Relaxed crystal structures

K3SbSe4 (R3c), relaxed in r2SCAN:
{"group": "R3c", "cell": {"a": 11.609, "c": 13.451}, "sites": [["K", "18b", 0.0072, 0.4687, 0], ["Sb", "6a", 0, 0, 0.0084], ["Se", "6a", 0, 0, 0.3236], ["Se", "18b", 0.0991, 0.5297, 0.736]]}

K3VSe4 (I-42m), relaxed in r2SCAN:
{"group": "I-42m", "cell": {"a": 6.999, "c": 12.98}, "sites": [["K", "2a", 0, 0, 0], ["K", "4d", 0, 0.5, 0.25], ["V", "2b", 0, 0, 0.5], ["Se", "8i", 0.1899, 0.1899, 0.4006]]}

Tl3NbSe4 (I-43m), relaxed in r2SCAN:
{"group": "I-43m", "cell": {"a": 7.96}, "sites": [["Tl", "6b", 0, 0.5, 0.5], ["Nb", "2a", 0, 0, 0], ["Se", "8c", 0.1747, 0.1747, 0.1747]]}

TlIn3Se4 (I422), relaxed in r2SCAN:
{"group": "I422", "cell": {"a": 8.161, "c": 6.868}, "sites": [["Tl", "2a", 0, 0, 0], ["In", "2b", 0, 0, 0.5], ["In", "4c", 0, 0.5, 0], ["Se", "8j", 0.1717, 0.6717, 0.25]]}

CaPb3Se4 (Cmmm), relaxed in r2SCAN:
{"group": "Cmmm", "cell": {"a": 8.683, "b": 12.26, "c": 4.325}, "sites": [["Ca", "2a", 0, 0, 0], ["Pb", "2b", 0.5, 0, 0], ["Pb", "4f", 0.25, 0.25, 0.5], ["Se", "4h", 0.2409, 0, 0.5], ["Se", "4i", 0, 0.2451, 0]]}
